Relaxed structures: Fm-3m ZrO2(110) on Pbca HfO2(011)

3 cells of ZrO2(110) on 1 of HfO2(011), with [001] along [100]; the film is strained by +4.4% and −0.9% in the plane and −2.0% along its normal. The learned potential PET-MAD placed the film on the substrate, for up to three pairs of terminations. DFT then relaxed up to 6 Å on each side of the interface, with the rest of the substrate held and the rest of the film rigid, and the same atoms of each slab alone.

The strained slab of Fm-3m ZrO2(110) alone (66 O and 33 Zr atoms), relaxed in r2SCAN+rVV10:
99
Lattice="5.037 0 0 0 11.2489 0 0 0 32" pbc="T T F"
O 1.449 4.774 7.122
O 1.812 0.486 7.248
O 4.239 0.455 7.19
O 4.164 8.151 7.239
O 3.92 4.115 7.304
O 1.738 7.993 7.269
Zr 3.163 2.211 7.464
Zr 2.835 6.205 7.462
Zr 3.074 9.874 7.49
Zr 0.561 0.5 8.849
Zr 0.417 4.338 8.803
O 1.825 2.5 8.895
O 4.273 6.169 8.948
Zr 0.445 8.029 8.883
O 1.797 9.877 9.023
O 4.404 2.295 9.062
O 1.711 6.203 9.13
O 4.362 9.947 9.079
O 1.533 0.585 10.719
O 1.5 4.248 10.746
Zr 2.934 2.423 10.832
O 3.995 4.299 10.766
Zr 2.944 6.153 10.847
O 4.033 8.018 10.779
O 1.547 8.083 10.793
O 3.99 0.53 10.889
Zr 2.956 9.902 10.859
Zr 0.437 0.543 12.537
O 1.679 2.417 12.538
O 4.232 2.417 12.537
Zr 0.437 4.293 12.537
O 1.679 6.167 12.538
O 4.232 6.166 12.537
Zr 0.437 8.043 12.537
O 1.679 9.916 12.538
O 4.232 9.916 12.537
O 1.713 0.542 14.297
O 4.197 0.542 14.298
Zr 2.956 2.418 14.298
O 1.713 4.291 14.297
O 4.197 4.292 14.298
Zr 2.956 6.168 14.298
O 1.713 8.041 14.297
O 4.197 8.041 14.298
Zr 2.956 9.918 14.298
Zr 0.437 0.543 16.058
O 1.679 2.417 16.058
O 4.232 2.417 16.058
Zr 0.437 4.293 16.058
O 1.679 6.167 16.058
O 4.232 6.166 16.058
Zr 0.437 8.043 16.058
O 1.679 9.916 16.058
O 4.232 9.916 16.058
O 1.713 0.542 17.818
O 4.197 0.542 17.819
Zr 2.956 2.418 17.818
O 1.713 4.291 17.818
O 4.197 4.292 17.819
Zr 2.956 6.168 17.818
O 1.713 8.041 17.818
O 4.197 8.041 17.819
Zr 2.956 9.918 17.818
Zr 0.437 0.543 19.578
O 1.679 2.417 19.579
O 4.232 2.417 19.578
Zr 0.437 4.293 19.578
O 1.679 6.167 19.579
O 4.232 6.166 19.578
Zr 0.437 8.043 19.578
O 1.679 9.916 19.579
O 4.232 9.916 19.578
O 1.933 0.547 21.302
Zr 2.967 2.446 21.256
O 1.933 4.297 21.302
Zr 2.967 6.196 21.256
O 1.933 8.047 21.302
Zr 2.967 9.945 21.256
O 4.416 0.524 21.37
O 4.416 4.274 21.37
O 4.416 8.024 21.37
O 1.532 2.416 23.117
O 4.095 2.409 23.101
O 1.532 6.166 23.117
O 4.095 6.159 23.101
O 1.532 9.915 23.117
O 4.095 9.908 23.101
Zr 0.379 0.538 23.295
Zr 0.379 4.288 23.295
Zr 0.379 8.037 23.295
Zr 2.875 2.414 24.649
Zr 2.875 6.163 24.649
Zr 2.875 9.913 24.649
O 1.797 0.54 24.892
O 4.194 0.536 24.9
O 1.797 4.29 24.892
O 4.194 4.286 24.9
O 1.797 8.04 24.892
O 4.194 8.035 24.9
